Relaxed structures: amorphous Si68Al16Zr16 oxide

A learned potential made each cell by melting and quenching, and DFT then relaxed it at 0 K.

A cell of the glass, with its volume free (Al6O65Si23Zr5), relaxed in r2SCAN+rVV10:
99
Lattice="11.3637 0 0 0 11.3637 0 0 0 11.3637" pbc="T T T"
Si 0.904 2.991 0.081
Si 6.226 3.489 0.099
O 0.16 4.421 0.248
O 1.191 9.146 0.248
O 9.521 8.806 0.445
Si 5.732 10.222 0.629
O 7.381 2.69 0.881
O 5.133 4.194 1.004
O 6.199 0.359 1.052
O 2.847 7.391 1.147
Si 7.617 1.117 1.153
O 10.742 11.339 1.278
O 10.977 6.746 1.35
O 1.517 2.446 1.472
Zr 11.054 9.243 1.5
O 5.305 9.374 1.91
O 5.441 6.454 2.187
Si 5.319 4.893 2.44
O 8.369 0.835 2.523
Si 2.321 7.438 2.645
Al 5.36 7.996 2.897
Al 9.98 0.488 2.989
Si 1.188 2.178 3.031
O 0.895 8.151 2.955
Al 11.232 6.382 3.103
O 6.519 4.168 3.202
O 3.93 4.573 3.231
O 11.015 1.843 3.268
O 10.35 4.875 3.289
O 1.745 5.984 3.318
O 10.494 10.096 3.413
O 3.542 7.867 3.642
O 2.118 0.984 3.678
O 1.593 3.508 3.869
Si 2.602 4.695 4.064
O 6.464 7.951 4.209
O 10.509 6.844 4.777
Al 6.856 3.909 4.851
O 9.704 0.315 4.99
Zr 9.658 4.83 5.047
Si 10.685 10.371 5.033
O 8.438 3.114 5.183
Si 1.899 0.614 5.254
O 7.515 5.597 5.286
O 0.863 10.726 5.359
Si 6.631 7.016 5.487
O 2.891 5.221 5.575
Zr 3.055 7.387 5.627
O 5.449 3.589 5.785
O 5.047 6.564 5.896
O 3.271 0.21 5.987
Al 9.012 1.608 6.015
O 1.272 1.897 5.973
O 10.309 9.141 6.012
O 11.16 4.157 6.106
O 1.169 7.597 6.21
Si 10.921 7.638 6.167
O 3.675 9.019 6.316
O 7.333 7.815 6.66
O 5.629 10.641 6.692
O 7.651 0.941 6.752
Si 0.246 2.779 6.866
Si 4.035 10.482 6.891
Zr 4.671 4.821 7.041
O 10.259 1.979 7.15
O 10.229 6.867 7.44
Si 6.788 11.318 7.601
O 1.108 3.095 8.191
Al 6.954 8.412 8.199
O 6.179 3.431 8.323
O 5.95 5.891 8.276
O 7.628 10.115 8.343
O 3.188 4.725 8.406
O 8.44 5.186 8.407
O 3.762 2.277 8.473
O 3.593 10.48 8.451
O 6.001 0.782 8.758
Si 9.336 6.508 8.776
Si 2.535 3.333 8.893
Si 6.933 4.806 8.928
O 5.42 8.639 8.907
Si 5.295 2.184 9.014
O 8.389 7.804 9.167
Si 4.204 9.436 9.562
O 3.092 8.31 9.941
O 10.398 10.819 10.019
O 10.154 6.165 10.119
Zr 8.692 9.703 10.267
O 2.179 3.154 10.462
O 6.975 4.595 10.518
O 5.347 2.468 10.577
O 1.227 6.645 10.629
O 11.118 1.952 10.913
O 4.515 10.279 10.911
Si 2.104 7.908 11.118
Si 10.317 0.581 11.16
O 6.997 9.607 11.192
O 8.637 0.616 11.268
Si 11.263 5.976 11.285

A cell of the glass, with its volume free (Al4O66Si24Zr6), relaxed in r2SCAN+rVV10:
100
Lattice="11.2836 0 0 0 11.2836 0 0 0 11.2836" pbc="T T T"
O 3.025 3.512 0.321
Zr 0.522 0.226 0.402
O 0.914 9.539 0.377
O 2.557 0.643 0.613
Si 0.363 5.653 0.648
O 5.429 8.137 1.027
Si 9.339 9.231 1.423
O 9.718 10.841 1.397
O 1.727 5.531 1.528
Si 2.722 4.282 1.669
O 10.437 5.93 1.706
O 7.83 8.859 1.844
O 0.473 0.868 2.326
Si 6.409 8.175 2.319
O 4.04 4.734 2.46
O 10.323 8.681 2.61
O 1.91 3.234 2.698
O 9.387 3.827 2.818
Al 10.096 0.48 2.893
O 6.833 3.349 2.888
O 6.541 6.665 2.903
Zr 2.542 1.027 3.041
O 3.945 10.935 3.03
Si 10.118 5.218 3.111
O 8.742 1.415 3.335
Zr 5.715 4.9 3.343
Si 8.254 2.913 3.528
O 5.747 9.071 3.498
O 0.182 4.892 3.943
O 9.193 6.122 4.064
Si 10.57 9.129 4.139
Si 1.217 3.7 4.157
Si 4.632 10.011 4.171
O 10.455 10.755 4.324
O 3.559 2.052 4.421
O 0.607 2.282 4.646
O 0.787 8.654 4.567
O 1.784 11.123 4.564
O 3.428 9.14 4.925
O 8.156 3.355 5.126
O 4.958 4.26 5.073
O 9.402 8.518 5.064
O 2.344 4.231 5.167
Si 1.922 9.62 5.226
Si 3.688 3.323 5.438
Si 8.988 6.988 5.395
O 5.316 10.878 5.352
O 7.43 6.903 5.842
Zr 0.349 0.775 5.918
O 6.146 1.956 6.078
Si 7.163 3.178 6.38
Si 6.026 0.385 6.543
O 9.901 1.423 6.549
O 9.932 6.562 6.655
O 1.289 10.003 6.722
O 6.689 4.628 6.888
O 7.499 11.046 6.87
O 3.599 2.865 7.001
Si 6.663 6.23 7.109
O 5.22 6.903 7.279
O 1.456 1.404 7.391
O 7.867 2.642 7.817
O 5.225 0.31 7.952
Si 9.399 1.921 8
O 3.139 8.55 7.975
Si 2.543 2.341 8.117
O 8.992 9.219 8.07
Si 8.171 10.582 8.289
O 7.642 6.499 8.408
Si 4.113 7.361 8.43
Zr 9.853 7.511 8.366
Al 1.773 9.498 8.395
O 10.272 3.075 8.623
O 9.137 0.521 8.812
O 3.229 6.076 8.814
O 1.816 3.583 8.901
O 5.295 3.86 9.111
O 0.295 8.616 9.153
O 3.318 1.668 9.391
Al 6.806 3.101 9.397
O 7.003 10.325 9.386
Si 5.834 0.18 9.492
O 2.055 10.717 9.611
O 5.02 7.869 9.694
Al 0.27 3.221 9.782
Zr 3.708 4.511 9.945
Si 7.996 5.847 9.937
O 9.546 6.329 9.901
O 6.525 1.529 9.999
O 7.843 4.28 10.092
Si 3.153 0.362 10.371
O 0.237 1.61 10.441
O 4.628 10.995 10.464
Si 0.133 8.446 10.837
O 0.124 4.385 11.026
O 7.087 6.701 10.953
Si 5.499 7.118 11.048
O 0.653 6.968 11.054
O 4.623 5.782 11.226
O 9.823 8.649 11.25
